Relaxed crystal structures

Cu2GeO4 (I41/amd), relaxed in HSE06:
{"group": "I4_1/amd", "origin": 2, "cell": {"a": 5.558, "c": 9.889}, "sites": [["Cu", "8c", 0, 0, 0], ["Ge", "4b", 0, 0.25, 0.375], ["O", "16h", 0, 0.0098, 0.7279]]}

Cu5O2(PO4)2 (P-1), relaxed in r2SCAN:
{"group": "P-1", "cell": {"a": 5.244, "b": 5.263, "c": 7.627, "alpha": 82.74, "beta": 89.67, "gamma": 68.25}, "sites": [["Cu", "1a", 0, 0, 0], ["Cu", "2i", 0.1181, 0.7497, 0.638], ["Cu", "2i", 0.2846, 0.3824, 0.0544], ["P", "2i", 0.4505, 0.844, 0.2893], ["O", "2i", 0.0474, 0.6829, 0.8847], ["O", "2i", 0.189, 0.8993, 0.3988], ["O", "2i", 0.3034, 0.3766, 0.6111], ["O", "2i", 0.378, 0.7523, 0.1129], ["O", "2i", 0.4927, 0.8902, 0.7601]]}

Cu4O(PO4)2 (P-1), relaxed in r2SCAN:
{"group": "P-1", "cell": {"a": 6.252, "b": 7.567, "c": 8.038, "alpha": 99.77, "beta": 112.16, "gamma": 97.9}, "sites": [["Cu", "2i", 0.0898, 0.3778, 0.2393], ["Cu", "2i", 0.1494, 0.8815, 0.5876], ["Cu", "2i", 0.3434, 0.8253, 0.0635], ["Cu", "2i", 0.3876, 0.6076, 0.7601], ["P", "2i", 0.1281, 0.239, 0.8481], ["P", "2i", 0.5003, 0.284, 0.5777], ["O", "2i", 0.0131, 0.0856, 0.6656], ["O", "2i", 0.0203, 0.7735, 0.0372], ["O", "2i", 0.1488, 0.4296, 0.8065], ["O", "2i", 0.2016, 0.776, 0.7971], ["O", "2i", 0.2476, 0.2925, 0.4628], ["O", "2i", 0.3488, 0.7199, 0.537], ["O", "2i", 0.3715, 0.2078, 0.9704], ["O", "2i", 0.383, 0.5312, 0.2641], ["O", "2i", 0.4914, 0.8756, 0.328]]}
